Relaxed structures: Ti3MoAl2

In Ti3MoAl2, every Mo atom was replaced by Nb or W. Each began in the structure of Ti3MoAl2, and the atoms and the lattice relaxed within its symmetry.

Ti3MoAl2 (P-3m1), relaxed in LDA (GPAW):
{"group": "P-3m1", "cell": {"a": 4.405, "c": 5.424}, "sites": [["Al", "2d", "1/3", "2/3", 0.8069], ["Mo", "1b", 0, 0, 0.5], ["Ti", "1a", 0, 0, 0], ["Ti", "2d", "1/3", "2/3", 0.3239]]}

Ti3MoAl2 (P-3m1), relaxed in MS-PBEl (VASP):
{"group": "P-3m1", "cell": {"a": 4.49, "c": 5.525}, "sites": [["Al", "2d", "1/3", "2/3", 0.8061], ["Mo", "1b", 0, 0, 0.5], ["Ti", "1a", 0, 0, 0], ["Ti", "2d", "1/3", "2/3", 0.3231]]}

Ti3MoAl2 (P-3m1), relaxed in HSE06 (our DFT code):
{"group": "P-3m1", "cell": {"a": 4.462, "c": 5.491}, "sites": [["Al", "2d", "1/3", "2/3", 0.8052], ["Mo", "1b", 0, 0, 0.5], ["Ti", "1a", 0, 0, 0], ["Ti", "2d", "1/3", "2/3", 0.3234]]}

Ti3NbAl2 (P-3m1), relaxed in r2SCAN (our DFT code):
{"group": "P-3m1", "cell": {"a": 4.58, "c": 5.469}, "sites": [["Al", "2d", "1/3", "2/3", 0.7666], ["Nb", "1b", 0, 0, 0.5], ["Ti", "1a", 0, 0, 0], ["Ti", "2d", "1/3", "2/3", 0.2721]]}

Ti3NbAl2 (P-3m1), relaxed in PBEsol (our DFT code):
{"group": "P-3m1", "cell": {"a": 4.55, "c": 5.421}, "sites": [["Al", "2d", "1/3", "2/3", 0.768], ["Nb", "1b", 0, 0, 0.5], ["Ti", "1a", 0, 0, 0], ["Ti", "2d", "1/3", "2/3", 0.2735]]}

Ti3NbAl2 (P-3m1), relaxed in LDA (GPAW):
{"group": "P-3m1", "cell": {"a": 4.51, "c": 5.355}, "sites": [["Al", "2d", "1/3", "2/3", 0.7665], ["Nb", "1b", 0, 0, 0.5], ["Ti", "1a", 0, 0, 0], ["Ti", "2d", "1/3", "2/3", 0.271]]}

Ti3NbAl2 (P-3m1), relaxed in r2SCAN+SOC (our DFT code):
{"group": "P-3m1", "cell": {"a": 4.58, "c": 5.47}, "sites": [["Al", "2d", "1/3", "2/3", 0.7665], ["Nb", "1b", 0, 0, 0.5], ["Ti", "1a", 0, 0, 0], ["Ti", "2d", "1/3", "2/3", 0.272]]}

Ti3NbAl2 (P-3m1), relaxed in HSE06 (our DFT code):
{"group": "P-3m1", "cell": {"a": 4.564, "c": 5.456}, "sites": [["Al", "2d", "1/3", "2/3", 0.7652], ["Nb", "1b", 0, 0, 0.5], ["Ti", "1a", 0, 0, 0], ["Ti", "2d", "1/3", "2/3", 0.2709]]}

Ti3WAl2 (P-3m1), relaxed in PBEsol (our DFT code):
{"group": "P-3m1", "cell": {"a": 4.449, "c": 5.474}, "sites": [["Al", "2d", "1/3", "2/3", 0.8023], ["Ti", "1a", 0, 0, 0], ["Ti", "2d", "1/3", "2/3", 0.3201], ["W", "1b", 0, 0, 0.5]]}

Ti3WAl2 (P-3m1), relaxed in LDA (GPAW):
{"group": "P-3m1", "cell": {"a": 4.408, "c": 5.424}, "sites": [["Al", "2d", "1/3", "2/3", 0.8026], ["Ti", "1a", 0, 0, 0], ["Ti", "2d", "1/3", "2/3", 0.32], ["W", "1b", 0, 0, 0.5]]}

Ti3WAl2 (P-3m1), relaxed in MS-PBEl (VASP):
{"group": "P-3m1", "cell": {"a": 4.485, "c": 5.519}, "sites": [["Al", "2d", "1/3", "2/3", 0.8027], ["Ti", "1a", 0, 0, 0], ["Ti", "2d", "1/3", "2/3", 0.3204], ["W", "1b", 0, 0, 0.5]]}

Ti3WAl2 (P-3m1), relaxed in r2SCAN+SOC (our DFT code):
{"group": "P-3m1", "cell": {"a": 4.477, "c": 5.507}, "sites": [["Al", "2d", "1/3", "2/3", 0.8008], ["Ti", "1a", 0, 0, 0], ["Ti", "2d", "1/3", "2/3", 0.319], ["W", "1b", 0, 0, 0.5]]}

Ti3WAl2 (P-3m1), relaxed in HSE06 (our DFT code):
{"group": "P-3m1", "cell": {"a": 4.465, "c": 5.493}, "sites": [["Al", "2d", "1/3", "2/3", 0.7999], ["Ti", "1a", 0, 0, 0], ["Ti", "2d", "1/3", "2/3", 0.3184], ["W", "1b", 0, 0, 0.5]]}
